Relaxed structures: Fm-3m Cu(100) on Fm-3m Th(100)

2 cells of Cu(100) on 1 of Th(100), with [010] along [011]; the film is strained by −0.5% and −0.5% in the plane and +0.7% along its normal. The learned potential PET-MAD placed the film on the substrate, for up to three pairs of terminations. DFT then relaxed up to 6 Å on each side of the interface, with the rest of the substrate held and the rest of the film rigid, and the same atoms of each slab alone.

The interface (Cu14Th5), relaxed in r2SCAN+rVV10:
19
Lattice="3.551 0 0 0 3.551 0 0 0 35.84" pbc="T T F"
Th 0.003 0.007 6.686
Th 1.776 1.78 9.003
Th 0 0 11.354
Th 1.774 1.775 13.802
Th 3.55 3.55 16.333
Cu 3.534 1.764 18.76
Cu 1.761 3.538 18.76
Cu 1.759 1.762 20.545
Cu 3.536 3.538 20.54
Cu 3.535 1.762 22.32
Cu 1.76 3.538 22.32
Cu 1.76 1.762 24.096
Cu 3.535 3.538 24.096
Cu 3.535 1.763 25.863
Cu 1.759 3.539 25.863
Cu 1.757 1.761 27.652
Cu 3.532 3.537 27.652
Cu 3.532 1.761 29.382
Cu 1.757 3.536 29.382

The strained slab of Fm-3m Cu(100) alone (Cu14), relaxed in r2SCAN+rVV10:
14
Lattice="3.551 0 0 0 3.551 0 0 0 24" pbc="T T F"
Cu 3.535 1.759 6.713
Cu 1.76 3.534 6.714
Cu 1.761 1.76 8.448
Cu 3.537 3.535 8.448
Cu 3.536 1.758 10.235
Cu 1.76 3.532 10.234
Cu 1.762 1.759 12.001
Cu 3.537 3.534 12.001
Cu 3.537 1.76 13.768
Cu 1.762 3.535 13.768
Cu 1.759 1.758 15.556
Cu 3.535 3.533 15.556
Cu 3.534 1.757 17.287
Cu 1.759 3.533 17.287
